Relaxed structures: PbTiO3/K0.5Na0.5SbO3 on LSAT(001)

Each layer is strained to the substrate's lattice, and an alloy is one ordered cell. In a superlattice, the layers' middles were held while the interfaces relaxed.

Bulk K0.5Na0.5SbO3, strained in its (001) plane, started from a⁻a⁻c⁺ tilts (K0.5Na0.5SbO3), relaxed in r2SCAN:
{"group": "Cmcm", "cell": {"a": 7.726, "b": 7.726, "c": 7.899}, "sites": [["K", "4c", 0, 0.0099, 0.75], ["Na", "4c", 0, 0.4888, 0.25], ["O", "8e", 0.2154, 0, 0], ["O", "8f", 0, 0.2919, 0.5352], ["O", "8g", 0.2138, 0.2609, 0.25], ["Sb", "8d", 0.25, 0.25, 0]]}

Bulk K0.5Na0.5SbO3, strained in its (001) plane, started from a⁻a⁻c⁻ tilts (K0.5Na0.5SbO3), relaxed in r2SCAN:
{"group": "P2/c", "cell": {"a": 5.463, "b": 5.463, "c": 7.935, "beta": 90.16}, "sites": [["K", "2e", 0, 0.4996, 0.25], ["Na", "2f", 0.5, 0.0084, 0.25], ["O", "2e", 0, 0.0201, 0.25], ["O", "2f", 0.5, 0.4626, 0.25], ["O", "4g", 0.2138, 0.2863, 0.5106], ["O", "4g", 0.2954, 0.2047, 0.9842], ["Sb", "2a", 0, 0, 0], ["Sb", "2b", 0.5, 0.5, 0]]}

A superlattice of the two layers (5 K, 6 Na, 72 O, 13 Pb, 11 Sb and 13 Ti atoms), relaxed in r2SCAN:
120
Lattice="5.463 0 0 0 5.463 0 0 -0.0032 47.7623" pbc="T T T"
Sb 0.015 5.455 0.033
Ti 2.75 2.725 0.128
O 4.246 3.932 0.164
K 2.777 5.425 1.926
O 0.11 0.228 1.998
O 2.577 2.625 1.993
Na 0.062 2.682 1.954
O 4.341 3.859 3.701
O 1.566 4.296 3.933
O 3.897 1.162 3.96
Sb 2.737 2.733 3.964
Sb 5.462 5.461 3.965
O 1.13 1.603 4.218
K 2.675 0.052 5.926
Na 5.4 2.792 5.924
O 2.985 2.871 5.932
O 5.331 5.203 5.933
O 1.137 1.595 7.621
Sb 0 0 7.899
O 3.908 1.177 7.899
Sb 2.732 2.731 7.899
O 1.555 4.286 7.899
O 4.326 3.868 8.177
O 0.138 0.257 9.874
O 2.474 2.593 9.874
Na 0.062 2.67 9.874
K 2.786 5.409 9.874
O 4.326 3.868 11.57
Sb 0 0 11.848
O 3.908 1.177 11.848
Sb 2.732 2.732 11.848
O 1.555 4.286 11.848
O 1.137 1.595 12.126
K 2.677 0.054 13.823
Na 5.401 2.793 13.823
O 2.989 2.87 13.823
O 5.325 5.206 13.823
O 1.138 1.596 15.521
Sb 5.462 0.002 15.796
O 3.91 1.182 15.795
Sb 2.732 2.734 15.796
O 1.552 4.287 15.799
O 4.325 3.872 16.071
O 0.131 0.264 17.772
O 2.474 2.601 17.773
Na 0.068 2.668 17.751
K 2.789 5.412 17.763
O 4.357 3.843 19.452
Sb 0.001 -0.001 19.747
Sb 2.735 2.731 19.75
O 3.855 1.125 19.791
O 1.617 4.351 19.78
O 1.107 1.63 20.006
O 2.909 2.897 21.707
O 5.351 5.29 21.707
Na 5.404 2.715 21.911
Pb 2.713 5.417 21.913
O 1.296 1.481 23.604
O 4.066 1.366 23.74
Ti 2.703 2.663 23.73
O 1.447 4.213 23.746
Ti 5.433 5.395 23.726
O 4.131 4.104 23.834
O 0.064 0.101 25.723
Pb 5.414 2.599 25.694
O 2.698 2.741 25.721
Pb 2.682 5.321 25.738
O 4.241 1.534 27.723
Ti 2.714 2.654 27.731
O 1.285 4.039 27.73
O 3.985 4.253 27.697
Ti 5.444 5.398 27.729
O 1.479 1.293 27.777
O 5.452 0.025 29.735
Pb 5.44 2.656 29.73
O 2.762 2.776 29.736
Pb 2.712 5.381 29.738
Ti 0 -0.001 31.737
O 3.958 1.225 31.739
O 1.227 1.504 31.735
Ti 2.732 2.73 31.737
O 4.236 3.957 31.739
O 1.505 4.235 31.735
O 0.003 -0.001 33.74
Pb 2.731 -0.001 33.74
Pb 0 2.73 33.74
O 2.728 2.73 33.74
Ti 0 -0.002 35.744
O 1.505 1.225 35.745
O 4.236 1.503 35.742
Ti 2.732 2.73 35.744
O 1.227 3.956 35.745
O 3.958 4.235 35.742
Pb 2.732 -0.002 37.747
O 5.46 -0.002 37.747
Pb 0 2.73 37.747
O 2.735 2.73 37.747
Ti 0.052 0.017 39.708
O 3.924 1.203 39.744
O 1.188 1.497 39.721
Ti 2.785 2.738 39.78
O 4.195 3.969 39.77
O 1.45 4.211 39.753
Pb 2.839 0.048 41.741
O 2.648 2.671 41.723
Pb 0.125 2.762 41.744
O 5.443 0.018 41.76
Ti 0.056 0.009 43.678
O 1.221 3.975 43.74
O 3.968 4.19 43.688
O 1.405 1.272 43.813
O 4.131 1.411 43.756
Ti 2.799 2.76 43.83
Pb 2.799 0.043 45.71
Pb 0.089 2.756 45.738
O 2.757 2.783 45.732
O 5.361 5.345 45.79
O 1.271 1.471 47.615
O 3.977 1.245 47.698
O 1.488 4.172 47.72
